Relaxed structures: P-31m Ta2N(10-10) on Fd-3m YNi2(100)

1 cell of Ta2N(10-10) on 1 of YNi2(100), with [1-210] along [011]; the film is strained by +2.0% and −4.9% in the plane and +1.3% along its normal. The learned potential PET-MAD placed the film on the substrate, for up to three pairs of terminations. DFT then relaxed up to 6 Å on each side of the interface, with the rest of the substrate held and the rest of the film rigid, and the same atoms of each slab alone.

The interface (9 N, 14 Ni, 18 Ta and 7 Y atoms), relaxed in r2SCAN+rVV10:
48
Lattice="5.0211 0 0 0 5.0211 0 0 0 40.32" pbc="T T F"
Y 0.005 2.504 7.342
Ni 2.514 1.234 8.385
Ni 2.513 3.778 8.381
Y 0.001 5.015 9.233
Ni 1.228 2.508 10.018
Ni 3.79 2.509 10.019
Y 2.512 0 10.97
Ni 0.001 1.257 11.828
Ni 0.001 3.762 11.826
Y 2.511 2.511 12.709
Ni 1.255 0 13.596
Ni 3.766 0 13.596
Y 0.005 2.512 14.489
Ni 2.502 1.239 15.349
Ni 2.505 3.78 15.353
Y 4.995 0.003 16.297
Ni 3.747 2.498 17.032
Ni 1.356 2.494 17.085
Y 2.416 0.027 18.573
Ni 5.006 1.363 18.737
Ni 0.013 3.701 18.657
Ta 1.362 2.65 20.623
N 2.975 3.885 20.653
Ta 4.71 4.997 20.769
Ta 2.163 0.128 22.192
N 0.478 1.402 22.151
Ta 3.825 2.64 22.166
Ta 4.64 0.168 23.746
Ta 1.31 2.6 23.716
N 2.987 3.874 23.764
N 0.473 3.88 25.249
Ta 2.133 0.156 25.268
Ta 3.823 2.597 25.268
Ta 4.641 0.097 26.822
N 2.983 1.374 26.822
Ta 1.321 2.65 26.825
Ta 2.143 0.151 28.357
Ta 3.819 2.595 28.362
N 0.472 3.885 28.388
Ta 4.666 0.155 29.912
Ta 1.297 2.59 29.91
N 2.981 3.884 29.883
Ta 2.132 0.11 31.438
Ta 3.834 2.63 31.438
N 0.475 1.372 31.508
Ta 1.348 2.792 32.862
Ta 4.617 4.982 32.865
N 2.984 3.884 33.022

The strained slab of P-31m Ta2N(10-10) alone (9 N and 18 Ta atoms), relaxed in r2SCAN+rVV10:
27
Lattice="5.0211 0 0 0 5.0211 0 0 0 25.6" pbc="T T F"
N 2.971 3.89 6.564
Ta 1.372 2.776 6.765
Ta 4.569 5.006 6.764
Ta 2.133 0.109 8.15
N 0.461 1.379 8.089
Ta 3.809 2.648 8.15
Ta 4.651 0.153 9.682
Ta 1.291 2.605 9.682
N 2.971 3.89 9.75
Ta 2.128 0.161 11.241
Ta 3.814 2.598 11.241
N 0.461 3.889 11.223
Ta 4.631 0.102 12.798
N 2.973 1.38 12.798
Ta 1.311 2.656 12.801
Ta 2.133 0.157 14.333
Ta 3.809 2.601 14.338
N 0.462 3.891 14.364
Ta 4.656 0.161 15.888
Ta 1.287 2.595 15.887
N 2.971 3.89 15.86
Ta 2.122 0.116 17.414
Ta 3.824 2.636 17.414
N 0.465 1.378 17.485
Ta 1.338 2.797 18.839
Ta 4.607 4.988 18.841
N 2.975 3.89 18.998

The interface (9 N, 14 Ni, 18 Ta and 7 Y atoms), relaxed in r2SCAN+rVV10:
48
Lattice="5.0211 0 0 0 5.0211 0 0 0 38.4" pbc="T T F"
Ni 2.512 1.238 6.682
Ni 2.514 3.786 6.679
Y 0.001 0 6.995
Ni 1.231 2.511 8.257
Ni 3.794 2.511 8.255
Y 2.513 5.019 9.049
Ni 0.001 1.236 9.953
Ni 0.002 3.783 9.953
Y 2.511 2.508 10.828
Ni 1.255 0 11.722
Ni 3.766 0 11.722
Y 5.016 2.506 12.596
Ni 2.53 1.256 13.49
Ni 2.531 3.781 13.495
Y 0.079 5.009 14.377
Ni 1.222 2.525 15.206
Ni 3.756 2.525 15.264
Y 2.651 0.073 16.108
Ni 0.051 1.245 17.077
Ni 4.967 3.742 17.169
Y 2.23 2.6 17.772
Ta 1.046 0.009 19.346
N 2.769 1.139 19.44
Ta 4.53 2.284 19.483
N 0.231 3.72 20.886
Ta 3.56 4.937 20.927
Ta 1.931 2.457 20.959
N 2.749 1.168 22.509
Ta 4.411 2.478 22.484
Ta 1.065 4.912 22.462
N 0.236 1.174 23.995
Ta 1.898 2.469 24.013
Ta 3.586 4.914 24.015
Ta 4.404 2.411 25.565
N 2.746 3.688 25.565
Ta 1.084 4.964 25.567
N 0.235 1.178 27.131
Ta 1.905 2.466 27.1
Ta 3.582 4.909 27.105
N 2.744 1.177 28.626
Ta 4.429 2.469 28.654
Ta 1.06 4.904 28.653
Ta 1.895 2.424 30.181
Ta 3.597 4.944 30.18
N 0.237 3.686 30.251
Ta 1.111 0.085 31.605
Ta 4.38 2.275 31.608
N 2.747 1.177 31.765
